Relaxed surfaces of IrIn31Sb32 (Cm)

Miller indices refer to the conventional cell with roughly a = 30.4 Å, b = 9.2 Å, c = 15.9 Å, beta = 100.1°. A slab's termination, or an adsorbate's site, needn't be the most stable one. Unless it was free, the lattice is the bulk crystal's, which may come from another functional.

A (30-1) slab (62 In, 2 Ir and 64 Sb atoms), relaxed in RPBE with the first 64 atoms held:
128
Lattice="9.4666 0 0 0 53.5738 0 0 0 21.757" pbc="T T F"
Sb 4.733 1.659 9.72
In 2.373 3.349 9.682
In 7.093 3.349 9.682
Sb 4.733 8.349 9.722
Sb 0 8.35 9.734
In 2.356 10.047 9.747
In 7.111 10.047 9.747
In 2.362 16.721 9.74
In 7.105 16.721 9.74
Sb 0 21.749 9.73
Sb 4.733 21.731 9.741
In 2.371 23.419 9.721
In 7.096 23.419 9.721
Sb 4.733 28.446 9.738
Sb 0 28.472 9.742
In 2.382 30.15 9.694
In 7.085 30.15 9.694
Sb 0 35.201 9.702
In 2.601 36.651 9.654
In 6.866 36.651 9.654
Sb 0 41.834 9.732
Sb 4.733 41.816 9.732
In 2.377 43.502 9.73
In 7.09 43.502 9.73
Sb 0 48.504 9.746
Sb 4.733 48.533 9.74
Sb 0 1.633 9.755
Sb 4.733 15.043 9.767
Sb 0 15.052 9.755
Ir 4.733 35.077 9.838
In 2.352 50.189 9.771
In 7.115 50.189 9.771
Sb 4.733 33.589 11.919
In 0 33.515 12.044
Sb 2.394 38.416 12.029
Sb 7.073 38.416 12.029
Sb 2.361 4.981 12.096
Sb 7.106 4.981 12.096
In 0 6.669 12.102
In 4.733 6.674 12.097
Sb 2.311 11.755 12.121
Sb 7.156 11.755 12.121
In 4.733 13.337 12.148
Sb 2.355 18.363 12.117
Sb 7.112 18.363 12.117
In 0 20.044 12.085
In 4.733 20.025 12.125
Sb 2.365 25.074 12.107
Sb 7.102 25.074 12.107
In 4.733 26.747 12.097
In 0 26.76 12.101
Sb 2.359 31.766 12.134
Sb 7.107 31.766 12.134
In 0 40.099 12.069
In 4.733 40.128 12.11
Sb 2.365 45.164 12.11
Sb 7.102 45.164 12.11
In 0 46.844 12.14
In 4.733 46.836 12.13
Sb 2.379 51.861 12.124
Sb 7.088 51.861 12.124
In 0 53.499 12.132
In 4.733 53.557 12.093
In 0 13.603 12.308
Sb 2.363 4.721 7.094
Sb 7.103 4.721 7.094
Sb 2.372 11.404 7.146
Sb 7.095 11.404 7.146
Sb 2.366 18.088 7.14
Sb 7.101 18.088 7.14
Sb 2.364 24.808 7.134
Sb 7.103 24.808 7.134
Sb 2.373 38.152 7.12
Sb 7.094 38.152 7.12
Sb 2.373 44.87 7.136
Sb 7.094 44.87 7.136
Sb 2.429 31.637 7.183
Sb 7.038 31.637 7.183
Sb 2.216 51.679 7.246
Sb 7.25 51.679 7.246
Sb 0 0.05 7.308
In 0 6.146 7.897
In 4.733 6.138 7.885
In 4.733 12.837 7.942
In 0 19.513 7.916
In 4.733 19.509 7.912
In 0 26.237 7.92
In 4.733 26.224 7.914
In 4.733 39.572 7.919
In 0 46.282 7.926
In 4.733 46.301 7.933
In 4.733 52.993 7.9
In 0 12.805 7.953
In 0 32.933 7.972
In 0 39.549 7.965
In 4.733 33.159 8.077
In 2.365 2.753 13.909
In 7.102 2.753 13.909
In 2.364 9.49 13.888
In 7.102 9.49 13.888
In 2.224 16.101 13.925
In 7.243 16.101 13.925
In 2.363 22.841 13.924
In 7.104 22.841 13.924
In 2.383 29.521 13.945
In 7.084 29.521 13.945
In 2.326 36.247 13.882
In 7.14 36.247 13.882
In 2.366 42.907 13.895
In 7.101 42.907 13.895
In 2.373 49.646 13.95
In 7.093 49.646 13.95
Ir 0 14.881 14.579
Sb 4.733 34.75 14.607
Sb 0 1.334 14.702
Sb 4.733 1.333 14.697
Sb 0 8.056 14.682
Sb 4.733 8.061 14.676
Sb 4.733 14.746 14.708
Sb 0 21.416 14.693
Sb 4.733 21.428 14.707
Sb 0 28.111 14.704
Sb 4.733 28.08 14.725
Sb 0 34.791 14.711
Sb 0 41.461 14.674
Sb 4.733 41.49 14.702
Sb 0 48.225 14.727
Sb 4.733 48.207 14.726

A (30-1) slab (62 In, 2 Ir and 64 Sb atoms), relaxed in RPBE with the first 64 atoms held:
128
Lattice="9.4666 0 0 0 53.5738 0 0 0 21.757" pbc="T T F"
Sb 2.363 4.721 5.844
Sb 7.103 4.721 5.844
Sb 2.372 11.404 5.896
Sb 7.095 11.404 5.896
Sb 2.366 18.088 5.89
Sb 7.101 18.088 5.89
Sb 2.364 24.808 5.884
Sb 7.103 24.808 5.884
Sb 2.429 31.637 5.933
Sb 7.038 31.637 5.933
Sb 2.373 38.152 5.87
Sb 7.094 38.152 5.87
Sb 2.373 44.87 5.886
Sb 7.094 44.87 5.886
Sb 2.216 51.679 5.996
Sb 7.25 51.679 5.996
Sb 0 0.05 6.058
In 0 6.146 6.647
In 4.733 6.138 6.635
In 0 12.805 6.703
In 4.733 12.837 6.692
In 0 19.513 6.666
In 4.733 19.509 6.662
In 0 26.237 6.67
In 4.733 26.224 6.664
In 0 32.933 6.722
In 0 39.549 6.715
In 4.733 39.572 6.669
In 0 46.282 6.676
In 4.733 46.301 6.683
In 4.733 52.993 6.65
In 4.733 33.159 6.827
In 2.373 3.349 8.432
In 7.093 3.349 8.432
In 2.382 30.15 8.444
In 7.085 30.15 8.444
In 2.601 36.651 8.404
In 6.866 36.651 8.404
Sb 0 1.633 8.505
Sb 4.733 1.659 8.47
Sb 4.733 8.349 8.472
Sb 0 8.35 8.484
In 2.356 10.047 8.497
In 7.111 10.047 8.497
Sb 4.733 15.043 8.517
Sb 0 15.052 8.505
In 2.362 16.721 8.49
In 7.105 16.721 8.49
Sb 0 21.749 8.48
Sb 4.733 21.731 8.491
In 2.371 23.419 8.471
In 7.096 23.419 8.471
Sb 4.733 28.446 8.488
Sb 0 28.472 8.492
Sb 0 35.201 8.452
Sb 0 41.834 8.482
Sb 4.733 41.816 8.482
In 2.377 43.502 8.48
In 7.09 43.502 8.48
Sb 0 48.504 8.496
Sb 4.733 48.533 8.49
In 2.352 50.189 8.521
In 7.115 50.189 8.521
Ir 4.733 35.077 8.588
Sb 4.733 33.463 10.571
Sb 2.381 38.479 10.72
Sb 7.085 38.479 10.72
Sb 2.364 5.022 10.815
Sb 7.102 5.022 10.815
Sb 2.367 25.112 10.838
Sb 7.099 25.112 10.838
In 0 6.737 10.946
In 4.733 6.736 10.931
Sb 2.347 11.74 10.882
Sb 7.119 11.74 10.882
Sb 2.348 18.388 10.869
Sb 7.119 18.388 10.869
In 0 20.119 10.934
In 0 26.821 10.94
In 4.733 26.821 10.948
Sb 2.302 31.74 10.899
Sb 7.165 31.74 10.899
In 0 33.602 10.897
In 0 40.189 10.91
Sb 2.368 45.185 10.858
Sb 7.099 45.185 10.858
Sb 2.378 51.897 10.877
Sb 7.088 51.897 10.877
In 0 0.009 10.967
In 4.733 0.06 10.951
In 4.733 13.413 10.98
In 0 13.528 11.005
In 4.733 20.093 10.975
In 4.733 40.199 10.951
In 0 46.902 10.968
In 4.733 46.909 10.964
In 2.334 36.302 12.56
In 7.133 36.302 12.56
In 2.366 2.843 12.679
In 7.101 2.843 12.679
In 2.368 9.521 12.697
In 7.099 9.521 12.697
In 2.2 16.114 12.656
In 7.267 16.114 12.656
In 2.364 22.921 12.696
In 7.103 22.921 12.696
In 2.366 42.971 12.688
In 7.1 42.971 12.688
In 2.372 49.712 12.731
In 7.095 49.712 12.731
In 2.371 29.547 12.76
In 7.096 29.547 12.76
Sb 4.733 34.736 13.198
Ir 0 14.836 13.276
Sb 0 1.433 13.513
Sb 4.733 1.438 13.522
Sb 0 8.102 13.521
Sb 4.733 8.095 13.512
Sb 4.733 14.814 13.512
Sb 0 21.507 13.512
Sb 4.733 21.517 13.527
Sb 0 34.905 13.511
Sb 0 41.536 13.503
Sb 4.733 41.557 13.526
Sb 0 48.29 13.536
Sb 4.733 48.28 13.543
Sb 0 28.129 13.554
Sb 4.733 28.132 13.568

A (30-1) slab with C added as an adsorbate (1 C, 62 In, 2 Ir and 64 Sb atoms), relaxed in RPBE with the first 64 atoms held:
129
Lattice="9.4666 0 0 0 53.5738 0 0 0 21.757" pbc="T T F"
Sb 2.363 4.721 5.844
Sb 7.103 4.721 5.844
Sb 2.372 11.404 5.896
Sb 7.095 11.404 5.896
Sb 2.366 18.088 5.89
Sb 7.101 18.088 5.89
Sb 2.364 24.808 5.884
Sb 7.103 24.808 5.884
Sb 2.429 31.637 5.933
Sb 7.038 31.637 5.933
Sb 2.373 38.152 5.87
Sb 7.094 38.152 5.87
Sb 2.373 44.87 5.886
Sb 7.094 44.87 5.886
Sb 2.216 51.679 5.996
Sb 7.25 51.679 5.996
Sb 0 0.05 6.058
In 0 6.146 6.647
In 4.733 6.138 6.635
In 0 12.805 6.703
In 4.733 12.837 6.692
In 0 19.513 6.666
In 4.733 19.509 6.662
In 0 26.237 6.67
In 4.733 26.224 6.664
In 0 32.933 6.722
In 0 39.549 6.715
In 4.733 39.572 6.669
In 0 46.282 6.676
In 4.733 46.301 6.683
In 4.733 52.993 6.65
In 4.733 33.159 6.827
In 2.373 3.349 8.432
In 7.093 3.349 8.432
In 2.382 30.15 8.444
In 7.085 30.15 8.444
In 2.601 36.651 8.404
In 6.866 36.651 8.404
Sb 0 1.633 8.505
Sb 4.733 1.659 8.47
Sb 4.733 8.349 8.472
Sb 0 8.35 8.484
In 2.356 10.047 8.497
In 7.111 10.047 8.497
Sb 4.733 15.043 8.517
Sb 0 15.052 8.505
In 2.362 16.721 8.49
In 7.105 16.721 8.49
Sb 0 21.749 8.48
Sb 4.733 21.731 8.491
In 2.371 23.419 8.471
In 7.096 23.419 8.471
Sb 4.733 28.446 8.488
Sb 0 28.472 8.492
Sb 0 35.201 8.452
Sb 0 41.834 8.482
Sb 4.733 41.816 8.482
In 2.377 43.502 8.48
In 7.09 43.502 8.48
Sb 0 48.504 8.496
Sb 4.733 48.533 8.49
In 2.352 50.189 8.521
In 7.115 50.189 8.521
Ir 4.733 35.077 8.588
Sb 4.758 33.457 10.564
Sb 2.624 18.541 10.745
Sb 2.38 38.477 10.722
Sb 7.088 38.476 10.723
Sb 2.314 5.016 10.817
Sb 7.052 5.018 10.818
Sb 2.417 25.108 10.836
Sb 7.147 25.115 10.833
In 4.725 0.054 10.949
In 4.674 6.727 10.926
In 9.409 6.728 10.939
Sb 1.923 11.709 10.85
Sb 6.841 11.695 10.901
In 4.327 13.256 10.872
Sb 7.547 18.293 10.943
In 0.254 20.215 10.921
In 0.045 26.82 10.937
In 4.773 26.823 10.944
Sb 2.325 31.74 10.899
Sb 7.182 31.724 10.907
In 0.011 33.588 10.89
In 0.001 40.186 10.91
Sb 2.367 45.184 10.859
Sb 7.098 45.185 10.859
Sb 2.371 51.895 10.879
Sb 7.081 51.895 10.879
In 9.458 0.004 10.966
In 5.106 20.077 10.998
In 4.734 40.194 10.951
In 4.732 46.906 10.963
In 9.466 46.898 10.967
In 9.042 13.608 11.085
Ir 8.496 16.033 12.266
In 1.749 16.343 12.309
In 5.961 15.544 12.638
In 2.348 36.289 12.551
In 7.135 36.291 12.556
In 2.346 2.837 12.684
In 7.08 2.837 12.684
In 2.206 9.516 12.691
In 6.946 9.473 12.716
In 2.519 22.919 12.694
In 7.256 22.946 12.708
In 2.366 42.971 12.69
In 7.1 42.971 12.69
In 2.368 49.708 12.734
In 7.092 49.708 12.734
In 2.405 29.542 12.754
In 7.133 29.526 12.759
Sb 4.742 34.723 13.199
Sb 4.713 1.435 13.522
Sb 9.446 1.431 13.513
Sb 4.567 8.085 13.513
Sb 9.327 8.078 13.528
Sb 3.594 14.477 13.527
Sb 0.157 21.528 13.529
Sb 4.903 21.517 13.533
Sb 0.009 34.901 13.501
Sb -0.001 41.539 13.503
Sb 4.733 41.56 13.526
Sb 4.73 48.282 13.542
Sb 9.464 48.29 13.537
Sb 0.041 28.114 13.556
Sb 4.764 28.119 13.568
C 8.822 16.078 13.946

A (30-1) slab (62 In, 2 Ir and 64 Sb atoms), relaxed in RPBE with the first 64 atoms held:
128
Lattice="9.4666 0 0 0 53.5738 0 0 0 21.757" pbc="T T F"
Sb 2.363 4.721 5.844
Sb 7.103 4.721 5.844
Sb 2.372 11.404 5.896
Sb 7.095 11.404 5.896
Sb 2.366 18.088 5.89
Sb 7.101 18.088 5.89
Sb 2.364 24.808 5.884
Sb 7.103 24.808 5.884
Sb 2.429 31.637 5.933
Sb 7.038 31.637 5.933
Sb 2.373 38.152 5.87
Sb 7.094 38.152 5.87
Sb 2.373 44.87 5.886
Sb 7.094 44.87 5.886
Sb 2.216 51.679 5.996
Sb 7.25 51.679 5.996
Sb 0 0.05 6.058
In 0 6.146 6.647
In 4.733 6.138 6.635
In 0 12.805 6.703
In 4.733 12.837 6.692
In 0 19.513 6.666
In 4.733 19.509 6.662
In 0 26.237 6.67
In 4.733 26.224 6.664
In 0 32.933 6.722
In 0 39.549 6.715
In 4.733 39.572 6.669
In 0 46.282 6.676
In 4.733 46.301 6.683
In 4.733 52.993 6.65
In 4.733 33.159 6.827
In 2.373 3.349 8.432
In 7.093 3.349 8.432
In 2.382 30.15 8.444
In 7.085 30.15 8.444
In 2.601 36.651 8.404
In 6.866 36.651 8.404
Sb 0 1.633 8.505
Sb 4.733 1.659 8.47
Sb 4.733 8.349 8.472
Sb 0 8.35 8.484
In 2.356 10.047 8.497
In 7.111 10.047 8.497
Sb 4.733 15.043 8.517
Sb 0 15.052 8.505
In 2.362 16.721 8.49
In 7.105 16.721 8.49
Sb 0 21.749 8.48
Sb 4.733 21.731 8.491
In 2.371 23.419 8.471
In 7.096 23.419 8.471
Sb 4.733 28.446 8.488
Sb 0 28.472 8.492
Sb 0 35.201 8.452
Sb 0 41.834 8.482
Sb 4.733 41.816 8.482
In 2.377 43.502 8.48
In 7.09 43.502 8.48
Sb 0 48.504 8.496
Sb 4.733 48.533 8.49
In 2.352 50.189 8.521
In 7.115 50.189 8.521
Ir 4.733 35.077 8.588
Sb 4.738 33.458 10.567
Sb 2.38 38.476 10.722
Sb 7.086 38.476 10.722
Sb 2.364 5.018 10.817
Sb 7.102 5.018 10.817
Sb 2.371 25.106 10.84
Sb 7.096 25.105 10.841
In 4.733 0.055 10.95
In -0.001 6.73 10.941
In 4.733 6.73 10.927
Sb 2.286 11.751 10.898
Sb 7.171 11.751 10.9
In 4.728 13.342 10.945
Sb 2.073 18.178 10.949
Sb 7.389 18.185 10.945
In 0 26.814 10.942
In 4.734 26.82 10.945
Sb 2.308 31.736 10.901
Sb 7.165 31.733 10.903
In 0.002 33.591 10.891
In 0 40.185 10.908
Sb 2.368 45.184 10.859
Sb 7.099 45.184 10.859
Sb 2.378 51.895 10.878
Sb 7.088 51.895 10.878
In 0 0.005 10.966
In 4.73 19.853 11.033
In 0.001 20.223 10.951
In 4.733 40.196 10.951
In 0 46.899 10.966
In 4.733 46.906 10.962
In 9.46 13.638 11.07
Ir 9.453 16.238 11.719
In 2.34 36.292 12.556
In 7.128 36.292 12.556
In 2.366 2.838 12.682
In 7.1 2.838 12.682
In 2.36 9.516 12.697
In 7.104 9.515 12.698
In 2.378 22.906 12.69
In 7.086 22.905 12.691
In 2.366 42.97 12.688
In 7.1 42.97 12.688
In 2.371 49.709 12.733
In 7.095 49.709 12.733
In 2.274 15.759 12.827
In 7.164 15.765 12.825
In 2.373 29.539 12.757
In 7.098 29.537 12.759
Sb 4.735 34.724 13.201
Sb 0 1.431 13.512
Sb 4.733 1.435 13.521
Sb -0.001 8.09 13.523
Sb 4.731 8.1 13.505
Sb 4.731 21.456 13.515
Sb 0.001 34.902 13.502
Sb 0 41.535 13.501
Sb 4.733 41.559 13.526
Sb 0 48.29 13.535
Sb 4.733 48.281 13.541
Sb 9.466 21.539 13.552
Sb 0.003 28.121 13.555
Sb 4.735 28.122 13.568
Sb 4.722 14.501 13.666
